Relaxed crystal structures

Rh2Pd3Bi4 (I4/mmm), relaxed in r2SCAN+rVV10:
{"group": "I4/mmm", "cell": {"a": 3.564, "c": 29.203}, "sites": [["Rh", "4e", 0, 0, 0.101], ["Pd", "2a", 0, 0, 0], ["Pd", "4e", 0, 0, 0.3459], ["Bi", "4e", 0, 0, 0.1956], ["Bi", "4e", 0, 0, 0.4409]]}

Rh2Pd3Bi4 (P63/mmc), relaxed in r2SCAN+rVV10:
{"group": "P6_3/mmc", "cell": {"a": 8.678, "c": 5.69}, "sites": [["Rh", "2a", 0, 0, 0], ["Rh", "2c", "1/3", "2/3", 0.25], ["Pd", "6g", 0.5, 0, 0], ["Bi", "2d", "1/3", "2/3", 0.75], ["Bi", "6h", 0.1562, 0.3124, 0.25]]}

Rh2Pd3Bi4 (Pmmn), relaxed in r2SCAN+rVV10:
{"group": "Pmmn", "origin": 2, "cell": {"a": 8.55, "b": 5.729, "c": 7.556}, "sites": [["Pd", "4c", 0, 0, 0], ["Rh", "4e", 0.25, 1.0065, 0.4883], ["Pd", "2a", 0.25, 0.25, 0.1574], ["Bi", "2a", 0.25, 0.25, 0.8003], ["Bi", "2b", 0.25, 0.75, 0.1707], ["Bi", "4f", 0.9814, 0.25, 0.35]]}

Rh2Pd3Bi4 (P21/m), relaxed in r2SCAN+rVV10:
{"group": "P2_1/m", "cell": {"a": 5.698, "b": 4.148, "c": 15.487, "beta": 93.55}, "sites": [["Bi", "2e", 0.1856, 0.25, 0.0647], ["Pd", "2e", 0.6737, 0.25, 0.0445], ["Pd", "2e", 0.9367, 0.75, 0.1505], ["Pd", "2e", 0.4452, 0.75, 0.1489], ["Bi", "2e", 0.7035, 0.25, 0.2349], ["Bi", "2e", 0.2221, 0.75, 0.307], ["Rh", "2e", 0.9845, 0.25, 0.3843], ["Rh", "2e", 0.4819, 0.25, 0.3888], ["Bi", "2e", 0.7499, 0.75, 0.4605]]}

Rh2Pd3Bi4 (Cmcm), relaxed in r2SCAN+rVV10:
{"group": "Cmcm", "cell": {"a": 4.115, "b": 62.961, "c": 5.685}, "sites": [["Pd", "4a", 0, 0, 0], ["Bi", "4c", 0, 0.5219, 0.25], ["Bi", "4c", 0, 0.9615, 0.25], ["Pd", "8f", 0, 0.5605, -0.0037], ["Pd", "4c", 0, 0.9162, 0.25], ["Bi", "4c", 0, 0.0831, 0.25], ["Pd", "8f", 0, 0.607, -0.0017], ["Bi", "4c", 0, 0.8715, 0.25], ["Bi", "4c", 0, 0.6455, 0.25], ["Rh", "8f", 0, 0.1656, 0.0018], ["Bi", "4c", 0, 0.3161, 0.25], ["Bi", "4c", 0, 0.2031, 0.25], ["Rh", "8f", 0, 0.7219, -0.0006], ["Bi", "4c", 0, 0.7594, 0.25]]}

Pd3Bi (Pm-3m), relaxed in r2SCAN+rVV10:
{"group": "Pm-3m", "cell": {"a": 4.081}, "sites": [["Bi", "1a", 0, 0, 0], ["Pd", "3c", 0, 0.5, 0.5]]}

Rh2Pd3Bi4 (Pmm2), relaxed in r2SCAN+rVV10:
{"group": "Pmm2", "cell": {"a": 4.126, "b": 5.692, "c": 62.595}, "sites": [["Pd", "2g", 0, 0.2501, 0], ["Bi", "1c", 0.5, 0, 0.0232], ["Pd", "1d", 0.5, 0.5, 0.0235], ["Pd", "2g", 0, 0.2522, 0.0457], ["Bi", "1d", 0.5, 0.5, 0.0707], ["Pd", "1c", 0.5, 0, 0.0679], ["Pd", "2g", 0, 0.2439, 0.0917], ["Pd", "2h", 0.5, 0.2523, 0.1531], ["Pd", "2g", 0, 0.2507, 0.2135], ["Rh", "2h", 0.5, 0.2498, 0.2719], ["Rh", "2g", 0, 0.2499, 0.3284], ["Rh", "2h", 0.5, 0.2503, 0.3849], ["Rh", "2g", 0, 0.2498, 0.4416], ["Rh", "2h", 0.5, 0.2501, 0.4982], ["Rh", "2g", 0, 0.2498, 0.5549], ["Rh", "2h", 0.5, 0.2498, 0.6114], ["Rh", "2g", 0, 0.2503, 0.6678], ["Pd", "2h", 0.5, 0.2493, 0.7264], ["Pd", "2g", 0, 0.2499, 0.7867], ["Pd", "2h", 0.5, 0.2477, 0.8469], ["Pd", "2g", 0, 0.2562, 0.9083], ["Bi", "1c", 0.5, 0, 0.9292], ["Pd", "1d", 0.5, 0.5, 0.932], ["Pd", "2g", 0, 0.2479, 0.9543], ["Bi", "1d", 0.5, 0.5, 0.9768], ["Pd", "1c", 0.5, 0, 0.9765], ["Bi", "1c", 0.5, 0, 0.1148], ["Bi", "1b", 0, 0.5, 0.1308], ["Bi", "1a", 0, 0, 0.1739], ["Bi", "1d", 0.5, 0.5, 0.1922], ["Bi", "1c", 0.5, 0, 0.2338], ["Bi", "1b", 0, 0.5, 0.2527], ["Bi", "1a", 0, 0, 0.2904], ["Bi", "1d", 0.5, 0.5, 0.3095], ["Bi", "1c", 0.5, 0, 0.3471], ["Bi", "1b", 0, 0.5, 0.3661], ["Bi", "1a", 0, 0, 0.4036], ["Bi", "1d", 0.5, 0.5, 0.4228], ["Bi", "1c", 0.5, 0, 0.4604], ["Bi", "1b", 0, 0.5, 0.4794], ["Bi", "1a", 0, 0, 0.517], ["Bi", "1d", 0.5, 0.5, 0.5361], ["Bi", "1c", 0.5, 0, 0.5736], ["Bi", "1b", 0, 0.5, 0.5927], ["Bi", "1a", 0, 0, 0.6303], ["Bi", "1d", 0.5, 0.5, 0.6494], ["Bi", "1c", 0.5, 0, 0.6871], ["Bi", "1b", 0, 0.5, 0.706], ["Bi", "1a", 0, 0, 0.7475], ["Bi", "1d", 0.5, 0.5, 0.7659], ["Bi", "1c", 0.5, 0, 0.8077], ["Bi", "1b", 0, 0.5, 0.826], ["Bi", "1a", 0, 0, 0.8692], ["Bi", "1d", 0.5, 0.5, 0.8852]]}

Rh2Pd3Bi4 (Amm2), relaxed in r2SCAN+rVV10:
{"group": "Amm2", "cell": {"a": 5.695, "b": 4.095, "c": 63.278}, "sites": [["Rh", "4c", 0.2497, 0, 0], ["Bi", "2a", 0, 0, 0.5226], ["Bi", "2b", 0.5, 0, 0.4776], ["Pd", "2a", 0, 0, 0.4784], ["Pd", "2b", 0.5, 0, 0.5217], ["Pd", "4c", 0.2558, 0, 0.0451], ["Pd", "4c", 0.2444, 0, 0.9549], ["Bi", "2a", 0, 0, 0.4325], ["Bi", "2b", 0.5, 0, 0.5677], ["Bi", "2a", 0, 0, 0.0836], ["Bi", "2b", 0.5, 0, 0.9165], ["Pd", "4c", 0.2477, 0, 0.6058], ["Pd", "4c", 0.2528, 0, 0.3941], ["Bi", "2a", 0, 0, 0.8737], ["Bi", "2b", 0.5, 0, 0.1265], ["Bi", "2a", 0, 0, 0.6447], ["Bi", "2b", 0.5, 0, 0.3552], ["Pd", "4c", 0.2496, 0, 0.1658], ["Rh", "4c", 0.2495, 0, 0.836], ["Bi", "2a", 0, 0, 0.3175], ["Bi", "2b", 0.5, 0, 0.6863], ["Bi", "2a", 0, 0, 0.2047], ["Bi", "2b", 0.5, 0, 0.7988], ["Rh", "4c", 0.2504, 0, 0.7241], ["Rh", "4c", 0.2499, 0, 0.28], ["Bi", "2a", 0, 0, 0.7612], ["Bi", "2b", 0.5, 0, 0.2425]]}

Rh2Pd3Bi4 (C2/m), relaxed in r2SCAN+rVV10:
{"group": "I2/m", "cell": {"a": 10.733, "b": 4.048, "c": 8.582, "beta": 89.93}, "sites": [["Pd", "2a", 0, 0, 0], ["Bi", "4i", 0.0618, 0, 0.3171], ["Bi", "4i", 0.2526, 0, 0.9356], ["Rh", "4i", 0.3075, 0, 0.3625], ["Pd", "4i", 0.5853, 0, 0.3127]]}

Rh2Pd3Bi4 (P21/m), relaxed in r2SCAN+rVV10:
{"group": "P2_1/m", "cell": {"a": 8.604, "b": 5.719, "c": 7.507, "beta": 89.02}, "sites": [["Pd", "2e", 0.8768, 0.25, 0.9175], ["Pd", "4f", 0.8639, -0.0047, 0.2428], ["Rh", "4f", 0.375, -0.0085, 0.2632], ["Bi", "2e", 0.8693, 0.25, 0.5572], ["Bi", "2e", 0.3828, 0.25, 0.5778], ["Bi", "2e", 0.1451, 0.25, 0.1035], ["Bi", "2e", 0.5963, 0.25, 0.0852]]}

Rh2Pd3Bi4 (P21/m), relaxed in r2SCAN+rVV10:
{"group": "P2_1/m", "cell": {"a": 5.718, "b": 4.148, "c": 30.844, "beta": 93.61}, "sites": [["Rh", "2e", 0.0201, 0.25, 0.0559], ["Rh", "2e", 0.4413, 0.25, 0.8294], ["Rh", "2e", 0.5214, 0.25, 0.058], ["Rh", "2e", 0.9434, 0.25, 0.8287], ["Pd", "2e", 0.0308, 0.25, 0.5617], ["Pd", "2e", 0.1042, 0.25, 0.2902], ["Pd", "2e", 0.5134, 0.25, 0.5626], ["Pd", "2e", 0.5946, 0.25, 0.29], ["Pd", "2e", 0.6343, 0.25, 0.6573], ["Pd", "2e", 0.7121, 0.25, 0.3868], ["Bi", "2e", 0.1467, 0.25, 0.6676], ["Bi", "2e", 0.2132, 0.25, 0.9051], ["Bi", "2e", 0.2236, 0.25, 0.3976], ["Bi", "2e", 0.2928, 0.25, 0.1343], ["Bi", "2e", 0.6665, 0.25, 0.7526], ["Bi", "2e", 0.7383, 0.25, 0.9803], ["Bi", "2e", 0.7434, 0.25, 0.4842], ["Bi", "2e", 0.8203, 0.25, 0.2113]]}
